Relaxed crystal structures

MoAl3 (C2/m), relaxed in PBE:
{"group": "C2/m", "cell": {"a": 16.461, "b": 3.608, "c": 8.403, "beta": 101.93}, "sites": [["Mo", "4i", 0.0732, 0, 0.1793], ["Mo", "4i", 0.3048, 0, 0.2716], ["Al", "4i", 0.0656, 0, 0.6799], ["Al", "4i", 0.1878, 0, 0.9705], ["Al", "4i", 0.1888, 0, 0.4801], ["Al", "4i", 0.3125, 0, 0.7789], ["Al", "4i", 0.4342, 0, 0.5786], ["Al", "4i", 0.4399, 0, 0.0832]]}

WAl2 (P6222), relaxed in PBE:
{"group": "P6_222", "cell": {"a": 4.865, "c": 6.794}, "sites": [["W", "3d", 0.5, 0, 0.5], ["Al", "6j", 0.1687, 0.3374, 0.5]]}

W2Al (I4/mmm), relaxed in PBE:
{"group": "I4/mmm", "cell": {"a": 3.28, "c": 8.809}, "sites": [["Al", "2a", 0, 0, 0], ["W", "4e", 0, 0, 0.3254]]}

W2Al (P-3m1), relaxed in PBE:
{"group": "P-3m1", "cell": {"a": 4.462, "c": 2.737}, "sites": [["Al", "1a", 0, 0, 0], ["W", "2d", "1/3", "2/3", 0.366]]}

Ta5Al3B (P63/mcm), relaxed in PBE:
{"group": "P6_3/mcm", "cell": {"a": 7.85, "c": 5.331}, "sites": [["Ta", "4d", "1/3", "2/3", 0], ["Ta", "6g", 0.2409, 0, 0.25], ["Al", "6g", 0.5962, 0, 0.25], ["B", "2b", 0, 0, 0]]}

Ta2W8Al5 (Cmmm), relaxed in PBE:
{"group": "Cmmm", "cell": {"a": 5.025, "b": 18.651, "c": 5.039}, "sites": [["W", "8n", 0, 0.1327, 0.2504], ["W", "4h", 0.25, 0, 0.5], ["W", "4i", 0, 0.4318, 0], ["Ta", "4i", 0, 0.2886, 0], ["Al", "2a", 0, 0, 0], ["Al", "4j", 0, 0.3728, 0.5], ["Al", "4f", 0.25, 0.25, 0.5]]}

Ta3W2Al3B (P63/mcm), relaxed in PBE:
{"group": "P6_3/mcm", "cell": {"a": 7.777, "c": 5.209}, "sites": [["W", "4d", "1/3", "2/3", 0], ["Ta", "6g", 0.2417, 0, 0.25], ["Al", "6g", 0.5935, 0, 0.25], ["B", "2b", 0, 0, 0]]}

Ta4WAl3B (P-31m), relaxed in PBE:
{"group": "P-31m", "cell": {"a": 7.809, "c": 5.274}, "sites": [["W", "2c", "1/3", "2/3", 0], ["Ta", "2d", "1/3", "2/3", 0.5], ["Ta", "6k", 0.2413, 0, 0.2546], ["Al", "6k", 0.595, 0, 0.2388], ["B", "1a", 0, 0, 0], ["B", "1b", 0, 0, 0.5]]}

Ta4W6Al5 (Cmmm), relaxed in PBE:
{"group": "Cmmm", "cell": {"a": 5.077, "b": 18.651, "c": 5.092}, "sites": [["W", "8n", 0, 0.1337, 0.2486], ["W", "4h", 0.251, 0, 0.5], ["Ta", "4i", 0, 0.43, 0], ["Ta", "4i", 0, 0.2835, 0], ["Al", "2a", 0, 0, 0], ["Al", "4j", 0, 0.3726, 0.5], ["Al", "4f", 0.25, 0.25, 0.5]]}

Ta2NiAl3 (P63/mmc), relaxed in PBE:
{"group": "P6_3/mmc", "cell": {"a": 5.123, "c": 7.837}, "sites": [["Ta", "4f", "1/3", "2/3", 0.0688], ["Ni", "2a", 0, 0, 0], ["Al", "6h", 0.832, 0.664, 0.25]]}
